Relaxed structures: Hf3Ga on amorphous Al2O3

The learned potential PET-MAD made the oxide and the electrode by melting and quenching. DFT then relaxed the atoms toward forces of 0.1 eV/Å.

A periodic stack of oxide and electrode (Al58Ga14Hf42O87), relaxed in r2SCAN:
201
Lattice="10.5 0 0 0 10.5 0 0 0 26.3118" pbc="T T T"
O 9.823 10.247 0.022
O 7.233 8.534 0.234
Al 9.681 3.445 0.561
O 1.542 5.955 0.637
O 6.645 5.806 0.768
Al 10.412 6.435 0.825
O 3.971 1.821 1.214
O 3.816 4.694 1.214
O 8.865 1.982 1.276
O 0.976 3.299 1.288
O 6.253 3.276 1.368
Al 4.63 0.031 1.545
O 9.566 5.005 1.536
O 2.144 9.634 1.515
O 6.407 0.333 1.556
Al 9.7 0.435 1.674
Al 7.185 1.864 1.81
Al 6.958 9.124 1.94
Al 4.592 3.272 1.976
Al 2.461 5.515 2.046
O 5.17 8.74 2.047
O 10.433 7.714 2.092
O 0.599 1.107 2.434
Al 6.677 5.983 2.54
Al 1.497 8.366 2.531
O 8.694 9.706 2.508
O 2.743 7.167 2.735
O 7.456 7.558 2.792
Al 2.117 0.387 3.065
Al 1.036 2.892 3.052
O 3.894 0.169 3.186
Al 4.37 7.693 3.211
Al 9.226 4.779 3.275
Al 9.092 7.976 3.332
O 7.499 4.643 3.353
O 5.122 6.111 3.377
O 7.335 2.025 3.515
O 1.971 4.578 3.53
O 4.953 3.46 3.696
O 1.276 9.493 3.888
O 10.027 3.368 3.954
O 9.461 6.292 4.035
O 2.106 1.903 4.1
Al 6.679 3.43 4.456
Al 4.722 10.254 4.701
Al 4.546 4.878 4.758
O 4.303 8.518 4.77
O 6.432 10.276 4.777
Al 7.666 0.944 4.873
O 9.522 8.481 5.043
O 9.479 0.843 5.054
Al 0.053 9.894 5.128
Al 1.929 4.998 5.423
O 3.418 6.093 5.462
O 6.105 4.776 5.56
Al 10.004 2.595 5.672
Al 9.681 6.777 5.73
O 3.666 0.639 5.832
Al 2.682 2.208 5.772
O 7.288 2.398 5.889
O 1.166 3.369 6.022
O 3.614 3.714 5.98
O 0.779 6.168 6.011
Al 4.091 7.547 6.239
O 1.07 10.197 6.495
O 8.35 6.172 6.718
Al 6.613 5.677 6.97
O 5.674 7.24 6.968
Al 2.801 10.36 7.191
O 3.324 8.642 7.369
Hf 7.981 2.563 7.853
Hf 4.122 3.514 8.142
Hf 0.579 3.312 8.248
Hf 0.156 0.277 8.252
Ga 0.911 6.35 8.253
Hf 8.762 5.399 8.691
Hf 6.23 7.86 8.899
Ga 7.893 10.248 8.925
Hf 2.553 8.494 9.352
Hf 2.566 1.449 9.502
Hf 9.761 8.198 9.56
Hf 6.05 4.849 9.758
Hf 6.022 1.538 9.948
Hf 2.51 5.259 10.212
Hf 9.357 1.916 10.404
Ga 10.261 4.85 10.924
Ga 0.957 10.206 11.02
Ga 6.378 9.431 11.169
Hf 4.28 3.078 11.513
Hf 7.972 6.748 11.487
Hf 4.287 7.426 11.567
Hf 3.65 10.405 11.818
Hf 1.317 2.546 12.025
Hf 7.574 3.653 12.028
Hf 1 7.524 12.062
Hf 8.975 9.633 12.206
Ga 5.588 5.433 12.72
Hf 6.457 1.021 13.152
Ga 9.45 1.719 13.272
Hf 2.653 5.019 13.336
Hf 9.99 4.974 13.64
Hf 6.625 8.401 13.738
Ga 3.184 1.643 13.909
Ga 2.803 8.148 14.063
Hf 1.068 10.312 14.244
Hf 5.186 3.39 14.565
Ga 7.343 5.68 14.663
Hf 9.587 7.835 14.694
Hf 0.834 2.826 15.119
Hf 8.04 2.978 15.176
Hf 4.647 9.879 15.25
Hf 4.681 6.556 15.257
Hf 8.453 10.371 15.487
Hf 1.398 6.337 15.818
Ga 3.253 4.25 16.163
Ga 6.156 1.439 16.469
Hf 3.084 1.488 16.684
Hf 9.232 5.344 16.712
Hf 7.008 7.826 16.716
Ga 0.429 0.615 17.063
Hf 2.62 8.905 17.251
Hf 6.242 4.631 17.449
Ga 3.675 6.265 17.645
Hf 8.713 2.309 17.845
Hf 1.078 3.773 17.792
Hf 9.835 8.44 17.773
O 3.348 8.859 19.256
O 5.931 4.678 19.379
Al 9.343 5.169 19.364
O 2.051 4.031 19.575
O 7.956 2.141 19.749
Al 2.472 5.805 19.67
O 6.546 9.958 19.786
O 9.394 8.518 19.911
Al 4.985 9.124 19.879
O 5.882 7.548 20.007
Al 7.576 8.425 19.974
O 10.034 3.762 20.344
O 1.509 7.139 20.386
Al 5.364 5.884 20.459
Al 6.851 1.015 20.558
O 0.28 1.496 20.694
Al 1.264 3.074 20.84
O 9.489 6.035 20.988
Al 10.407 7.569 21.034
Al 2.701 8.453 21.008
Al 9.203 2.149 21.076
O 3.663 5.817 21.054
O 5.426 1.563 21.32
O 1.311 9.456 21.459
O 4.261 9.501 21.457
O 8.28 0.651 21.669
O 2.422 1.899 21.686
Al 1.171 0.622 21.876
O 7.469 8.401 21.904
O 1.397 4.459 22.089
Al 10.102 4.727 22.085
O 6.052 5.792 22.185
Al 4.07 2.038 22.252
Al 2.996 5.036 22.546
O 9.652 3.025 22.569
O 4.271 3.745 22.673
O 2.667 7.869 22.733
Al 8.031 9.852 22.835
Al 6.426 7.364 22.925
O 10.42 7.645 22.855
Al 4.901 9.979 23.063
Al 5.844 4.357 23.259
Al 1.224 8.815 23.304
O 7.166 3.225 23.352
O 6.53 0.041 23.493
O 0.579 0.113 23.497
O 4.054 0.947 23.693
O 9.425 5.232 23.666
O 5.075 8.283 23.656
Al 8.94 3.432 24.141
O 3.083 5.742 24.148
Al 9.167 6.967 24.052
O 8.784 8.995 24.14
Al 6.982 1.618 24.175
Al 3.488 7.523 24.328
O 7.292 6.858 24.379
O 8.693 1.44 24.463
O 2.111 8.679 24.942
Al 10.347 0.93 24.954
O 5.51 4.708 24.975
O 0.046 2.878 25.299
O 5.933 2.114 25.443
O 3.194 3.224 25.402
Al 4.245 1.638 25.538
Al 3.847 5.075 25.659
O 1.576 0.967 25.769
O 8.307 3.895 25.774
O 4.469 6.942 25.795
O 9.653 7.262 25.785
Al 6.265 7.108 25.903
Al 8.822 8.87 25.858
Al 1.677 2.705 26.09
Al 2.398 9.942 26.119
O 4.11 10.363 26.109
Al 6.645 4.145 26.21

A periodic stack of oxide and electrode (Al58Ga14Hf42O87), relaxed in r2SCAN:
201
Lattice="10.5 0 0 0 10.5 0 0 0 26.48" pbc="T T T"
Al 2.724 5.927 0.026
O 6.043 3.551 0.132
Al 0.186 0.583 0.28
O 8.91 4.576 0.285
O 6.391 6.022 0.297
O 2.763 4.212 0.383
Al 5.593 1.867 0.464
O 3.824 1.461 0.591
O 1.52 9.887 0.639
Al 3.361 10.205 0.71
O 0.893 6.107 0.826
Al 0.931 7.932 0.819
Al 2.545 2.65 0.927
Al 5.554 7.583 0.927
Al 7.255 4.651 1.042
O 9.57 8.136 1.069
O 3.943 6.748 1.239
Al 10.001 5.336 1.488
O 4.774 9.446 1.498
O 10.115 1.236 1.872
O 6.001 1.422 2.146
O 7.867 9.675 2.088
O 6.44 7.587 2.434
O 1.795 7.944 2.431
O 8.687 6.052 2.497
Al 8.255 7.841 2.536
Al 6.138 10.126 2.494
O 7.168 3.976 2.62
O 2.196 2.487 2.683
O 0.143 4.223 2.691
Al 9.04 0.223 2.932
Al 0.385 2.493 2.91
Al 3.194 6.837 2.853
O 2.648 5.25 3.372
Al 6.571 2.55 3.546
O 7.881 1.198 3.796
Al 3.109 3.601 3.898
Al 0.956 8.447 3.859
O 10.245 9.766 3.85
Al 7.983 4.959 4.017
Al 0.827 5.145 4.206
O 4.111 7.602 4.179
Al 6.038 7.647 4.211
O 5.906 9.58 4.154
O 8.081 8.022 4.307
O 4.772 3.051 4.37
O 10.201 2.119 4.464
O 6.574 5.934 4.68
O 0.952 6.878 4.74
O 7.573 3.41 4.936
O 9.606 5.079 4.916
O 1.922 9.303 5.006
O 1.733 3.785 5.084
Al 8.424 1.885 5.382
Al 3.446 8.534 5.605
Al 0.323 10.26 5.627
Al 5.989 10.293 5.753
O 6.443 1.463 5.927
Al 0.718 2.576 5.858
Al 8.446 8.108 5.984
O 1.555 1.057 6.064
Al 5.316 2.848 6.169
O 4.263 10.023 6.233
O 9.32 0.609 6.292
O 10.143 8.619 6.322
Al 6.252 6.061 6.481
Al 0.917 7.332 6.539
Al 9.501 5.03 6.709
O 7.256 9.341 6.669
O 8.301 6.462 6.784
O 9.935 3.269 6.876
O 5.774 4.378 6.948
O 2.553 7.812 6.999
Al 3.029 0.675 7.1
O 3.903 2.237 7.081
O 0.467 5.834 7.315
Hf 5.868 8.389 8.197
Hf 8.702 10.245 8.236
Hf 9.762 2.61 8.874
Hf 2.539 8.716 8.949
Hf 8.123 6.697 8.998
Hf 5.924 4.582 9.064
Ga 1.299 0.714 9.209
Hf 3.874 2.462 9.268
Hf 0.442 5.652 9.481
Ga 4.716 10.336 9.831
Ga 10.311 8.382 9.886
Hf 6.974 1.707 10.049
Ga 3.201 5.158 10.142
Hf 7.321 9.153 10.645
Hf 8.516 4.232 10.913
Hf 4.491 7.759 10.87
Hf 9.743 0.446 11.073
Hf 1.53 2.989 11.136
Ga 6.742 6.244 11.346
Hf 2.309 10.012 11.669
Hf 4.892 3.68 11.912
Hf 1.808 7.008 11.896
Hf 9.205 7.469 12.337
Hf 5.235 0.406 12.604
Ga 10.46 5.081 12.694
Ga 7.286 2.526 12.814
Hf 10.139 2.334 13.348
Ga 4.213 6.199 13.298
Hf 6.327 8.147 13.396
Hf 8.059 10.359 13.438
Hf 2.553 1.449 13.797
Hf 2.201 4.258 13.931
Hf 7.24 5.154 13.864
Hf 3.507 8.841 14.188
Hf 0.367 9.729 14.32
Hf 5.226 2.685 14.69
Hf 1.322 6.881 15.139
Hf 8.692 7.65 15.284
Hf 9.803 4.579 15.474
Hf 7.81 2.446 15.82
Hf 5.789 10.355 15.827
Hf 4.28 5.269 16.015
Ga 5.809 7.581 16.024
Hf 0.318 1.767 16.247
Ga 8.698 10.33 16.166
Ga 2.66 0.122 16.4
Ga 2.973 2.802 16.421
Hf 7.08 5.312 16.87
Hf 3.344 8.12 17.214
Hf 0.334 9.115 17.374
Hf 1.669 5.003 17.643
Ga 9.786 6.353 17.617
Hf 5.576 2.88 17.816
Ga 7.733 8.524 17.773
Hf 9.029 3.725 18.288
Hf 7.399 0.454 18.753
Al 10.245 1.087 18.879
O 3.418 8.254 19.259
O 6.451 6.978 19.518
O 0.444 9.22 19.487
O 10.189 2.738 19.692
O 1.946 5.038 19.674
Al 6.084 5.045 19.712
O 5.553 3.178 19.848
Al 4.842 7.505 20.064
O 9.054 0.375 20.188
Al 0.451 6.072 20.171
Al 2.002 8.85 20.198
O 4.5 5.753 20.379
O 9.509 7.115 20.589
Al 9.449 9.012 20.578
Al 7.76 6.962 20.705
O 6.704 0.693 20.88
Al 3.218 4.598 20.919
O 1.618 7.302 20.965
Al 0.475 3.044 21.209
O 5.076 8.853 21.198
O 2.22 3.03 21.329
O 7.164 5.402 21.333
Al 5.683 2.221 21.366
O 7.784 8.596 21.41
O 2.298 10.041 21.512
O 0.077 4.764 21.564
Al 8.422 1.307 21.79
O 4.406 1.066 22.121
O 10.21 1.683 22.14
O 7.313 2.776 22.124
O 4.509 3.59 22.068
Al 6.612 9.718 22.056
O 10.22 9.389 22.159
Al 3.987 9.743 22.296
O 2.92 5.486 22.536
Al 0.894 0.193 22.637
Al 3.229 2.286 22.612
Al 2.16 7.03 22.583
Al 7.265 4.429 22.792
O 7.88 0.279 23.186
Al 10.375 5.268 23.216
O 3.126 8.329 23.265
O 0.577 6.869 23.419
O 1.868 1.426 23.497
O 5.501 9.616 23.467
Al 4.121 4.669 23.567
O 8.706 4.938 23.741
Al 10.19 8.443 23.66
O 5.938 4.699 23.96
O 3.265 3.238 24.203
O 0.948 9.613 24.251
O 0.45 4.065 24.468
Al 1.653 2.747 24.702
O 8.932 8.069 24.724
Al 2.45 8.865 24.805
Al 7.995 0.887 24.858
O 8.612 2.431 25.002
Al 9.259 3.948 25.143
O 3.976 5.688 25.143
Al 5.571 9.729 25.184
O 3.817 9.714 25.541
O 6.332 0.792 25.683
Al 5.51 5 25.653
O 2.071 7.587 25.91
O 9.134 10.481 25.996
O 6.581 8.613 26.184
Al 8.475 8.774 26.211
O 1.214 2.002 26.285

A periodic stack of oxide and electrode (Al58Ga14Hf42O87), relaxed in r2SCAN:
201
Lattice="10.5 0 0 0 10.5 0 0 0 26.7342" pbc="T T T"
O 4.995 2.245 0.137
O 4.379 5.14 0.183
Al 6.302 8.488 0.3
O 7.199 3.931 0.356
O 6.161 10.181 0.362
O 0.797 1.529 0.618
Al 5.527 3.88 0.664
O 7.989 8.033 0.699
Al 1.02 3.271 0.839
O 4.79 7.794 0.924
Al 2.82 5.118 1.027
O 0.804 9.465 1.074
Al 6.013 1.13 1.216
Al 8.323 3.372 1.541
O 10.087 3.77 1.715
Al 0.7 7.702 1.703
O 7.691 1.65 1.81
O 2.599 3.513 1.77
O 2.181 6.555 1.781
Al 1.05 0.426 2.049
O 9.736 6.752 2.344
O 5.244 3.896 2.457
O 6.502 6.672 2.523
Al 8.122 7.577 2.536
O 4.977 1.261 2.66
Al 4.929 7.506 2.653
O 2.548 0.848 2.797
Al 3.781 2.684 2.903
O 8.111 4.459 2.911
Al 8.37 0.51 3.019
O 10.164 0.578 3.106
O 7.857 9.325 3.118
Al 6.468 5.018 3.226
Al 9.845 5.11 3.173
Al 3.951 0.059 3.488
O 1.249 8.065 3.493
O 4.117 6.24 3.599
Al 2.295 6.536 3.606
O 4.527 8.911 3.657
O 1.062 5.242 3.819
O 8.169 7.201 4.329
O 3.243 2.874 4.621
O 8.321 1.166 4.672
Al 10.116 0.678 4.937
O 6.614 5.128 4.96
Al 0.549 8.655 4.998
Al 7.874 8.79 5.031
O 9.562 5.068 5.126
O 4.095 0.357 5.224
O 9.496 9.479 5.336
O 1.291 10.253 5.267
O 0.135 2.301 5.431
O 5.94 2.367 5.421
O 2.522 6.488 5.427
Al 4.269 6.202 5.487
Al 0.872 5.752 5.613
O 6.55 9.852 5.589
Al 1.784 2.925 5.664
Al 8.075 6 5.664
Al 4.869 9.207 5.75
Al 7.088 1.064 5.997
Al 4.292 1.984 6.022
O 5.281 7.496 6.073
O 0.254 7.341 6.15
Al 6.385 3.912 6.27
O 4.539 4.667 6.325
Al 9.788 3.624 6.452
O 1.082 4.285 6.567
O 7.982 7.652 6.676
Al 2.27 10.468 6.715
O 2.564 1.797 6.821
O 3.593 9.334 7.068
Hf 9.705 8.066 7.815
O 9.743 2.74 8.177
Hf 6.682 7.181 8.237
Hf 4.715 4.579 8.325
Hf 8.746 0.903 8.486
Hf 8.058 4.152 8.541
Ga 0.796 10.208 8.736
Hf 6.04 2.01 8.946
Hf 2.946 2.052 9.015
Hf 3.83 9.499 9.168
Hf 1.71 4.77 9.743
Hf 6.534 9.755 10.12
Hf 9.249 6.358 10.197
Hf 1.588 7.637 10.228
Hf 10.438 2.558 10.304
Hf 4.665 6.539 10.397
Hf 9.425 9.283 10.839
Ga 4.324 3.72 10.852
Hf 1.674 0.036 11.211
Hf 7.186 4.496 11.326
Hf 7.871 1.448 11.435
Ga 6.942 7.403 11.445
Hf 4.665 1.115 11.75
Hf 3.955 8.691 12.191
Ga 2.758 5.934 12.259
Hf 0.016 4.899 12.364
Hf 2.219 2.983 12.54
Hf 0.777 8.128 13.035
Hf 7.405 9.428 13.379
Hf 10.168 0.391 13.548
Hf 5.239 3.943 13.501
Hf 8.501 6.54 13.465
Ga 2.578 0.268 13.737
Ga 6.251 1.434 13.99
Hf 5.578 6.849 13.961
Hf 8.593 3.178 14.089
Ga 3.053 7.766 14.7
Hf 2.588 5.07 14.832
Hf 5.038 9.631 15.142
Hf 3.763 2.253 15.385
Hf 0.791 2.612 15.439
Hf 10.155 5.402 15.59
Ga 7.377 5.126 15.73
Hf 9.988 8.66 15.724
Hf 8.013 0.53 15.947
Hf 7.349 7.958 16.136
Ga 4.851 4.904 16.271
Hf 2.313 9.888 16.333
Ga 6.417 2.771 16.351
Ga 1.601 7.122 16.827
Ga 10.419 0.553 17.22
Hf 4.237 7.466 17.264
Hf 9.129 3.2 17.463
Hf 5.051 0.561 17.63
Hf 1.889 4.471 17.642
Ga 2.332 1.701 17.681
Ga 9.578 6.469 17.963
O 4.138 7.628 19.405
O 9.168 3.067 19.643
O 5.568 10.396 19.596
O 2.357 4.946 19.76
Al 2.831 6.616 20.105
O 6.376 2.691 20.308
O 1.302 7.493 20.256
Al 4.473 9.152 20.281
O 1.195 2.347 20.415
Al 9.088 6.785 20.414
O 2.888 10.005 20.423
Al 7.819 3.783 20.456
O 7.705 5.572 20.481
Al 6.608 0.933 20.59
Al 1.312 9.193 20.587
O 0.108 10.482 20.554
Al 10.004 1.801 20.707
O 8.319 0.838 20.863
Al 2.462 1.153 20.892
O 3.604 2.52 20.877
Al 2.204 3.686 20.933
O 8.495 8.322 20.962
O 5.073 5.036 21.25
Al 5.055 3.324 21.321
Al 9.111 9.833 21.361
Al 6.615 5.496 21.874
O 2.949 6.695 21.949
O 4.925 8.709 21.912
O 10.034 6.305 21.982
O 5.879 0.743 22.192
O 7.58 3.904 22.277
Al 1.191 7.074 22.282
O 1.144 8.835 22.336
O 10.124 2.468 22.448
O 1.964 0.91 22.605
O 2.159 3.85 22.719
O 6.266 6.756 22.993
Al 4.355 7.181 22.965
O 9.506 10.15 23.06
O 5.071 3.234 23.164
Al 5.282 9.838 23.316
Al 8.786 3.13 23.392
Al 0.788 10.212 23.433
Al 1.357 2.341 23.542
Al 6.045 1.834 23.591
Al 9.735 5.998 23.738
Al 3.602 4.092 23.837
O 0.935 6.432 24.037
O 6.985 9.433 23.982
O 7.767 1.749 24.102
Al 7.099 7.675 24.21
O 4.131 8.639 24.171
O 9.37 4.439 24.323
O 4.111 5.767 24.264
Al 8.409 0.033 24.37
O 4.985 0.761 24.479
O 8.763 7.288 24.615
O 0.535 1.213 24.659
O 2.924 2.747 24.837
O 1.214 9.29 24.906
Al 2.871 9.003 25.389
O 6.089 7.39 25.606
Al 3.868 1.449 25.67
Al 1.324 6.38 25.74
O 9.308 9.934 25.796
Al 4.497 6.651 25.954
O 2.82 7.309 25.982
Al 0.717 0.115 26.124
O 2.906 0.087 26.18
Al 9.247 8.174 26.184
O 1.533 4.76 26.55
O 0.146 7.253 26.686

A periodic stack of oxide and electrode (Al58Ga14Hf42O87), relaxed in r2SCAN:
201
Lattice="10.5 0 0 0 10.5 0 0 0 27.3732" pbc="T T T"
O 1.913 1.627 0.001
Al 1.556 8.526 0.056
O 7.976 9.948 0.122
Al 3.771 1.587 0.311
O 4.702 3.137 0.318
O 5.142 0.303 0.577
O 5.766 7.907 0.559
Al 9.44 5.65 0.651
Al 2.142 5.767 0.663
Al 4.485 9.176 0.738
O 8.714 3.978 0.794
O 9.911 1.149 0.86
Al 6.338 3.599 0.873
Al 9.758 9.939 0.911
Al 6.82 0.38 1.073
O 8.348 6.822 1.146
O 7.197 2.095 1.258
O 0.533 5.364 1.286
O 2.38 7.413 1.305
O 1.119 9.767 1.464
Al 1.264 1.205 1.684
Al 9.096 2.452 1.686
O 5.982 5.221 1.678
Al 6.781 6.916 1.769
O 3.115 1.583 2.091
O 2.793 4.872 2.114
O 0.422 2.796 2.262
O 4.038 9.25 2.441
O 9.313 9.325 2.453
Al 4.449 5.109 2.654
Al 1.236 4.263 2.846
O 6.778 10.279 2.781
Al 3.048 7.847 2.891
O 4.445 6.754 3.279
O 8.671 2.105 3.38
O 7.033 7.67 3.401
Al 0.348 9.438 3.422
O 0.681 0.68 3.579
Al 3.771 2.355 3.557
Al 5.136 9.997 3.647
O 4.871 3.794 3.686
Al 8.082 9.208 3.717
O 5.126 1.22 3.998
O 1.7 8.29 3.954
Al 7.067 1.508 4.107
Al 10.405 2.281 4.069
O 2.255 3.171 4.136
O 10.452 4.317 4.133
Al 5.683 7.267 4.548
O 9.59 8.806 4.717
O 5.132 8.85 4.918
O 7.818 0.115 5.004
O 2.53 5.893 5.056
O 6.892 2.869 5.23
Al 5.533 4.051 5.534
O 6.105 5.83 5.493
Al 1.725 7.329 5.517
Al 2.583 4.231 5.594
Al 10.288 5.002 5.749
O 10.038 1.959 5.856
O 0.091 6.737 5.967
O 4.03 3.617 6.21
Al 8.962 0.583 6.268
Al 9.494 8.086 6.323
O 8.682 4.721 6.407
O 1.092 4.074 6.542
Al 7.818 3.185 6.718
O 2.054 8.493 6.792
O 7.923 7.559 6.859
Al 7.265 5.842 7.006
O 9.963 9.781 7.06
O 6.424 4.122 7.337
Al 1.325 9.996 7.295
O 1.754 1.174 7.367
O 8.016 1.563 7.43
Al 0.646 2.579 7.404
Ga 4.835 6.964 9.069
Hf 7.446 7.875 9.06
Hf 2.345 8.267 9.138
Hf 7.743 1.101 9.42
Hf 5.779 4.396 9.351
Hf 10.029 9.505 9.467
Hf 1.977 0.905 9.612
Ga 0.175 6.723 9.626
Ga 8.336 5.446 9.661
Hf 0.194 3.763 10.071
Ga 3.45 3.142 10.248
Hf 4.916 9.514 10.383
Hf 2.808 5.736 10.79
Hf 5.515 1.581 11.413
Hf 10.075 1.238 11.526
Hf 7.739 3.459 11.46
Hf 6.196 6.771 11.661
Hf 7.78 9.595 11.652
Hf 0.906 8.816 11.935
Hf 9.215 6.727 12.089
Ga 3.477 7.981 12.292
Hf 3.071 0.424 12.549
Hf 2.064 3.209 12.618
Hf 5.04 4.251 12.578
Ga 9.992 4.034 12.775
Hf 5.408 9.576 13.527
Hf 1.523 6.065 13.597
Hf 8.296 1.728 13.877
Ga 9.495 9.58 13.881
Ga 0.804 0.936 13.985
Ga 7.527 7.756 14.018
Hf 4.76 6.631 14.39
Hf 5.358 1.957 14.507
Hf 7.863 4.994 14.46
Hf 2.082 8.896 14.899
Ga 3.124 4.272 15.1
Hf 0.147 3.482 15.4
Hf 10.027 7.319 15.549
Hf 7.311 10.116 15.74
Hf 2.579 1.556 15.918
Hf 5.59 4.419 16.312
Hf 10.147 0.329 16.437
Hf 4.445 9.547 16.452
Hf 8.076 2.488 16.734
Hf 6.63 7.292 16.684
Hf 3.442 6.775 16.889
Ga 1.104 5.428 17.328
Ga 5.367 1.632 17.471
Hf 8.834 5.215 17.52
Ga 8.896 8.564 17.693
Hf 1.21 8.748 18.031
Hf 0.426 2.581 18.227
Hf 3.287 3.72 18.154
Hf 7.88 0.286 18.789
Hf 2.955 0.709 18.788
Ga 5.411 9.504 18.963
O 8.718 5.737 19.487
Al 9.736 7.096 20.007
Al 9.78 4.395 20.089
O 0.667 8.239 20.052
O 3.745 4.02 20.181
O 0.252 2.75 20.544
Al 2.182 2.97 20.661
O 2.676 1.218 20.825
O 0.3 5.711 20.82
O 8.63 0.613 20.851
O 6.345 5.973 21.081
O 8.578 7.901 21.14
Al 4.781 5.069 21.172
Al 9.33 2.142 21.421
O 8.538 3.755 21.365
Al 1.192 8.698 21.644
O 3.522 6.252 21.704
Al 8.757 9.569 21.725
Al 1.77 5.705 21.811
O 2.824 9.275 21.923
Al 7.281 4.778 22.04
Al 7.028 7.401 22.029
O 1.98 3.975 22.201
Al 3.42 0.514 22.268
O 5.737 3.929 22.355
O 10.418 9.646 22.453
O 1.413 7.241 22.694
Al 3.648 7.798 22.69
O 5.434 7.927 22.7
O 7.489 9.277 22.891
O 3.699 2.156 22.998
O 9.648 2.09 23.163
O 7.783 6.098 23.208
O 4.475 10.319 23.501
Al 5.32 2.662 23.596
Al 5.927 9.374 23.639
Al 2.823 3.675 23.821
O 6.772 1.761 23.991
O 10.293 5.204 24.05
Al 10.378 3.426 24.216
Al 0.047 9.569 24.239
O 2.476 5.47 24.268
Al 8.427 1.497 24.387
Al 0.996 6.565 24.425
O 3.336 8.029 24.449
O 10.117 7.808 24.499
Al 8.855 6.468 24.639
O 1.475 2.813 24.715
O 4.41 3.683 24.759
O 1.51 10.347 24.809
O 9.066 10.383 24.902
Al 3.772 9.738 25.211
O 9.083 2.857 25.39
O 5.577 9.147 25.388
Al 3.308 6.521 25.512
O 7.754 7.679 25.573
Al 1.978 1.347 25.652
O 5.116 6.263 25.682
O 3.704 0.981 25.822
Al 6.084 7.628 26.147
Al 8.675 9.08 26.124
O 9.115 5.55 26.219
O 1.604 7.005 26.213
Al 4.816 4.45 26.291
Al 8.323 4.012 26.419
O 6.616 4.133 26.536
O 3.291 5.235 26.848
O 10.276 8.896 26.923
O 3.215 9.101 26.889
